Relaxed crystal structures

Dy3Co11B4 (P6/mmm), relaxed in PBE:
{"group": "P6/mmm", "cell": {"a": 5.028, "c": 9.725}, "sites": [["Dy", "1a", 0, 0, 0], ["Dy", "2e", 0, 0, 0.3418], ["Co", "2c", "1/3", "2/3", 0], ["Co", "3g", 0.5, 0, 0.5], ["Co", "6i", 0.5, 0, 0.2027], ["B", "4h", "1/3", "2/3", 0.3497]]}

DyPt2B (P6222), relaxed in PBE:
{"group": "P6_222", "cell": {"a": 5.345, "c": 7.986}, "sites": [["Dy", "3c", 0.5, 0, 0], ["Pt", "6i", 0.1527, 0.3054, 0], ["B", "3d", 0.5, 0, 0.5]]}

DyRh3B2 (P6/mmm), relaxed in PBE:
{"group": "P6/mmm", "cell": {"a": 5.405, "c": 3.141}, "sites": [["Dy", "1a", 0, 0, 0], ["Rh", "3g", 0.5, 0, 0.5], ["B", "2c", "1/3", "2/3", 0]]}

DyIr3B2 (P6/mmm), relaxed in PBE:
{"group": "P6/mmm", "cell": {"a": 5.457, "c": 3.151}, "sites": [["Dy", "1a", 0, 0, 0], ["Ir", "3g", 0.5, 0, 0.5], ["B", "2c", "1/3", "2/3", 0]]}

DyPd2B (P6222), relaxed in PBE:
{"group": "P6_222", "cell": {"a": 5.313, "c": 8.027}, "sites": [["Dy", "3c", 0.5, 0, 0], ["Pd", "6i", 0.1524, 0.3048, 0], ["B", "3d", 0.5, 0, 0.5]]}

DyIr2B (P6222), relaxed in PBE:
{"group": "P6_222", "cell": {"a": 5.418, "c": 7.483}, "sites": [["Dy", "3c", 0.5, 0, 0], ["Ir", "6i", 0.1426, 0.2852, 0], ["B", "3d", 0.5, 0, 0.5]]}

Dy2Ir5B2 (R-3m), relaxed in PBE:
{"group": "R-3m", "cell": {"a": 5.453, "c": 31.761}, "sites": [["Dy", "6c", 0, 0, 0.0498], ["Dy", "6c", 0, 0, 0.1517], ["Ir", "3b", 0, 0, 0.5], ["Ir", "9e", 0.5, 0, 0], ["Ir", "18h", 0.4979, 0.5021, 0.0964], ["B", "6c", 0, 0, 0.2838], ["B", "6c", 0, 0, 0.3826]]}

DyPt3B2 (P6/mmm), relaxed in PBE:
{"group": "P6/mmm", "cell": {"a": 5.44, "c": 3.332}, "sites": [["Dy", "1a", 0, 0, 0], ["Pt", "3g", 0.5, 0, 0.5], ["B", "2c", "1/3", "2/3", 0]]}
